Relaxed crystal structures

AgBO2 (I-42d), relaxed in r2SCAN+rVV10:
{"group": "I-42d", "cell": {"a": 4.659, "c": 6.737}, "sites": [["B", "4a", 0, 0, 0], ["Ag", "4b", 0, 0, 0.5], ["O", "8d", 0.0902, 0.25, 0.125]]}

AgBO2 (P21/c), relaxed in r2SCAN+rVV10:
{"group": "P2_1/c", "cell": {"a": 3.566, "b": 4.407, "c": 12.541, "beta": 91.17}, "sites": [["Ag", "2a", 0, 0, 0], ["Ag", "2d", 0.5, 0.5, 0], ["B", "4e", 0.4018, 0.1697, 0.2073], ["O", "4e", 0.2003, 0.2801, 0.1229], ["O", "4e", 0.4509, 0.8583, 0.2146]]}

AgPN2 (I-4m2), relaxed in r2SCAN+rVV10:
{"group": "I-4m2", "cell": {"a": 2.768, "c": 12.1}, "sites": [["P", "2a", 0, 0, 0], ["Ag", "2c", 0, 0.5, 0.25], ["N", "4f", 0, 0.5, 0.0759]]}

LiAgH2 (P42/mcm), relaxed in r2SCAN+rVV10:
{"group": "P4_2/mcm", "cell": {"a": 4.112, "c": 5.696}, "sites": [["Ag", "2a", 0, 0, 0], ["Li", "2d", 0.5, 0.5, 0.25], ["H", "4i", 0.2904, 0.2904, 0]]}

AgCuO2 (P21/c), no spin, relaxed in r2SCAN+rVV10:
{"group": "P2_1/c", "cell": {"a": 5.828, "b": 3.232, "c": 5.079, "beta": 108.5}, "sites": [["Ag", "2a", 0, 0, 0], ["Cu", "2d", 0.5, 0, 0.5], ["O", "4e", 0.3161, 0.3456, 0.222]]}
